Relaxed structures: P63/m PrBr3(10-10) on R3m InGaZnO4(11-20)

3 cells of PrBr3(10-10) on 2 of InGaZnO4(11-20), with [1-213] along [1-10-1]; the film is strained by −3.4% and −3.8% in the plane and +4.1% along its normal. The learned potential PET-MAD placed the film on the substrate, for up to three pairs of terminations. DFT then relaxed up to 6 Å on each side of the interface, with the rest of the substrate held and the rest of the film rigid, and the same atoms of each slab alone.

The interface (54 Br, 22 Ga, 22 In, 88 O, 18 Pr and 22 Zn atoms), relaxed in r2SCAN+rVV10:
226
Lattice="1.911 8.5737 0 -11.4659 0 0 0 0 53.76" pbc="T T F"
O -7.577 4.18 7.248
O -1.844 4.18 7.248
O -7.63 7.833 7.278
O -1.897 7.833 7.278
O -5.42 2.14 7.359
O 0.313 2.14 7.359
O -9.683 5.733 7.391
O -3.95 5.733 7.391
In -9.531 3.436 7.506
In -3.798 3.436 7.506
Ga -7.837 6.018 7.52
Ga -2.104 6.018 7.52
Zn -11.1 0.28 7.617
Zn -5.367 0.28 7.617
O -8.553 2 8.919
O -2.82 2 8.919
In -6.665 3.05 8.92
In -0.932 3.05 8.92
O -4.706 8.067 8.887
O 1.027 8.067 8.887
Zn -6.638 8.566 8.901
Zn -0.905 8.566 8.901
Ga -4.809 6.088 9.001
Ga 0.924 6.088 9.001
O -6.696 6.097 9.064
O -0.963 6.097 9.064
O -4.853 4.138 9.233
O 0.88 4.138 9.233
O -5.755 1.94 10.649
O -0.022 1.94 10.649
O -7.678 4.095 10.643
O -1.945 4.095 10.643
O -7.597 8.072 10.613
O -1.864 8.072 10.613
In -9.554 2.963 10.676
In -3.821 2.963 10.676
Ga -7.65 6.053 10.68
Ga -1.917 6.053 10.68
O -9.55 6.177 10.658
O -3.817 6.177 10.658
Zn -9.534 8.552 10.669
Zn -3.801 8.552 10.669
Zn -8.599 0.006 12.305
Zn -2.867 0.006 12.305
O -8.599 1.974 12.305
O -2.867 1.974 12.305
In -6.688 3.033 12.305
In -0.956 3.033 12.305
O -10.51 4.107 12.305
O -4.777 4.107 12.305
O -6.688 6.074 12.305
Ga -4.777 6.055 12.305
O -0.956 6.074 12.305
Ga 0.956 6.055 12.305
O -4.777 8.024 12.305
O 0.956 8.024 12.305
Zn -5.733 0.006 13.96
Zn 0 0.006 13.96
O -5.733 1.974 13.96
O 0 1.974 13.96
In -9.555 3.033 13.96
In -3.822 3.033 13.96
O -7.644 4.107 13.96
O -1.911 4.107 13.96
O -9.555 6.074 13.96
Ga -7.644 6.055 13.96
O -3.822 6.074 13.96
Ga -1.911 6.055 13.96
O -7.644 8.024 13.96
O -1.911 8.024 13.96
Zn -8.599 0.006 15.615
Zn -2.867 0.006 15.615
O -8.599 1.974 15.615
O -2.867 1.974 15.615
In -6.688 3.033 15.615
In -0.956 3.033 15.615
O -10.51 4.107 15.615
O -4.777 4.107 15.615
O -6.688 6.074 15.615
Ga -4.777 6.055 15.615
O -0.956 6.074 15.615
Ga 0.956 6.055 15.615
O -4.777 8.024 15.615
O 0.956 8.024 15.615
Zn -5.733 0.006 17.27
Zn 0 0.006 17.27
O -5.733 1.974 17.27
O 0 1.974 17.27
In -9.555 3.033 17.27
In -3.822 3.033 17.27
O -7.644 4.107 17.27
O -1.911 4.107 17.27
O -9.555 6.074 17.27
Ga -7.644 6.055 17.27
O -3.822 6.074 17.27
Ga -1.911 6.055 17.27
O -7.644 8.024 17.27
O -1.911 8.024 17.27
Zn -8.599 0.006 18.925
Zn -2.867 0.006 18.925
O -8.599 1.974 18.925
O -2.867 1.974 18.925
In -6.688 3.033 18.925
In -0.956 3.033 18.925
O -10.51 4.107 18.925
O -4.777 4.107 18.925
O -6.688 6.074 18.925
Ga -4.777 6.055 18.925
O -0.956 6.074 18.925
Ga 0.956 6.055 18.925
O -4.777 8.024 18.925
O 0.956 8.024 18.925
In -9.568 2.985 20.548
In -3.822 2.958 20.544
O -5.759 1.927 20.563
O -0.019 1.951 20.563
O -7.683 4.101 20.551
O -1.945 4.108 20.578
Ga -7.656 6.063 20.559
Ga -1.913 6.07 20.568
O -9.549 6.174 20.585
O -3.833 6.158 20.59
O -7.598 8.046 20.604
O -1.893 8.068 20.602
Zn -9.542 8.549 20.578
Zn -3.824 8.536 20.589
O -4.852 4.089 22.039
O 0.932 4.194 22.044
In -6.701 3.029 22.19
In -0.937 3.065 22.248
O -6.711 5.987 22.203
Ga -4.813 6.07 22.25
O -0.95 6.154 22.181
Zn -8.598 0.045 22.296
O -8.595 2.022 22.279
O -2.869 1.987 22.299
Ga 0.944 6.1 22.294
O 0.983 8.034 22.31
Zn -0.958 8.551 22.342
O -4.763 8.049 22.351
Zn -11.254 0.26 23.676
O 0.219 2.123 23.735
In -3.713 3.417 23.69
Zn -5.551 0.152 23.807
In -9.619 3.365 23.76
O -3.915 5.729 23.831
Ga -7.764 6.043 23.779
Ga -2.059 6.032 23.775
O -7.711 7.902 23.801
O -5.638 2.119 23.91
O -1.764 4.207 23.864
O -7.58 4.019 23.964
O -9.627 5.729 24.017
O -1.946 7.873 23.971
Br -1.107 0.045 25.846
Pr -6.565 2.996 25.823
Br -6.664 5.987 25.991
Br -3.623 2.782 26.219
Br -6.248 0.041 26.448
Br -9.535 3.084 26.512
Br -1.141 5.759 26.731
Pr -9.59 6.134 26.961
Pr -3.466 0.04 27.73
Br -7.785 8.306 28.173
Br -1.388 2.221 28.436
Br -4.573 5.229 28.38
Br -8.006 4.908 29.201
Br 0.55 7.414 29.433
Br -4.78 1.925 29.489
Pr -5.993 6.893 30.397
Pr -11.01 1.183 30.509
Pr -2.772 4.033 30.451
Br -2.862 7.128 30.479
Br -8.046 1.298 30.604
Br 0.221 4.15 30.603
Br -2.124 1.551 32.092
Br -5.309 4.409 32.092
Br -8.493 7.267 32.092
Br -10.248 2.056 33.278
Br -1.968 4.914 33.278
Br -5.153 7.772 33.278
Br -4.222 2.405 34.813
Br -7.407 5.263 34.813
Br 0.874 8.121 34.813
Pr -1.235 2.531 35.014
Pr -4.42 5.389 35.014
Pr -7.605 8.247 35.014
Br -7.503 1.933 35.478
Br 0.778 4.791 35.478
Br -2.407 7.649 35.478
Br -10.601 1.674 37.043
Br -2.32 4.532 37.043
Br -5.505 7.39 37.043
Pr -5.4 1.077 37.508
Pr -8.585 3.935 37.508
Pr -0.304 6.793 37.508
Br -2.415 1.198 37.709
Br -5.6 4.056 37.709
Br -8.785 6.914 37.709
Br -7.856 1.551 39.245
Br 0.424 4.409 39.245
Br -2.761 7.267 39.245
Br -4.516 2.056 40.432
Br -7.701 4.914 40.432
Br 0.58 7.772 40.432
Br -9.943 2.412 42
Br -1.662 5.269 42
Br -4.847 8.127 42
Pr -6.96 2.534 42.197
Pr -10.145 5.392 42.197
Pr -1.864 8.25 42.197
Br -1.77 1.931 42.632
Br -4.955 4.789 42.632
Br -8.139 7.647 42.632
Br -4.861 1.677 44.239
Br -8.046 4.535 44.239
Br 0.235 7.393 44.239
Pr -11.155 1.051 44.686
Pr -2.874 3.909 44.686
Pr -6.059 6.767 44.686
Br -8.145 1.21 44.98
Br 0.136 4.068 44.98
Br -3.049 6.926 44.98
Br -1.952 1.731 46.52
Br -5.137 4.588 46.52
Br -8.322 7.446 46.52

The strained slab of P63/m PrBr3(10-10) alone (54 Br and 18 Pr atoms), relaxed in r2SCAN+rVV10:
72
Lattice="1.911 8.5737 0 -11.4659 0 0 0 0 33.6" pbc="T T F"
Br -4.708 1.862 6.61
Br -7.893 4.719 6.609
Br 0.387 7.577 6.609
Br -9.962 2.402 8.129
Br -1.681 5.26 8.129
Br -4.866 8.117 8.129
Pr -6.961 2.55 8.443
Pr -10.146 5.408 8.443
Pr -1.865 8.266 8.443
Br -1.793 1.919 8.848
Br -4.978 4.777 8.848
Br -8.163 7.635 8.848
Br -4.882 1.669 10.47
Br -8.067 4.527 10.47
Br 0.214 7.385 10.47
Pr -11.16 1.06 10.874
Pr -2.879 3.917 10.874
Pr -6.064 6.775 10.874
Br -8.182 1.178 11.065
Br 0.098 4.036 11.065
Br -3.087 6.894 11.065
Br -2.129 1.549 12.633
Br -5.314 4.407 12.633
Br -8.499 7.265 12.633
Br -10.254 2.054 13.819
Br -1.973 4.912 13.819
Br -5.158 7.77 13.819
Br -4.228 2.404 15.354
Br -7.413 5.261 15.354
Br 0.868 8.119 15.354
Pr -1.241 2.529 15.555
Pr -4.426 5.387 15.555
Pr -7.611 8.245 15.555
Br -7.508 1.931 16.019
Br 0.772 4.789 16.019
Br -2.413 7.647 16.019
Br -10.606 1.672 17.584
Br -2.325 4.53 17.584
Br -5.51 7.388 17.584
Pr -5.406 1.075 18.049
Pr -8.591 3.933 18.049
Pr -0.31 6.79 18.049
Br -2.421 1.196 18.25
Br -5.606 4.054 18.25
Br -8.791 6.912 18.25
Br -7.862 1.549 19.786
Br 0.419 4.407 19.786
Br -2.766 7.265 19.786
Br -4.521 2.054 20.973
Br -7.706 4.912 20.973
Br 0.575 7.77 20.973
Br -9.948 2.41 22.541
Br -1.668 5.268 22.541
Br -4.853 8.125 22.541
Pr -6.965 2.533 22.738
Pr -10.15 5.39 22.738
Pr -1.869 8.248 22.738
Br -1.775 1.929 23.173
Br -4.96 4.787 23.173
Br -8.145 7.645 23.173
Br -4.867 1.675 24.78
Br -8.052 4.533 24.78
Br 0.229 7.391 24.78
Pr -11.161 1.049 25.227
Pr -2.88 3.907 25.227
Pr -6.065 6.765 25.227
Br -8.151 1.208 25.521
Br 0.13 4.066 25.521
Br -3.055 6.924 25.521
Br -1.958 1.729 27.061
Br -5.143 4.587 27.061
Br -8.328 7.444 27.061
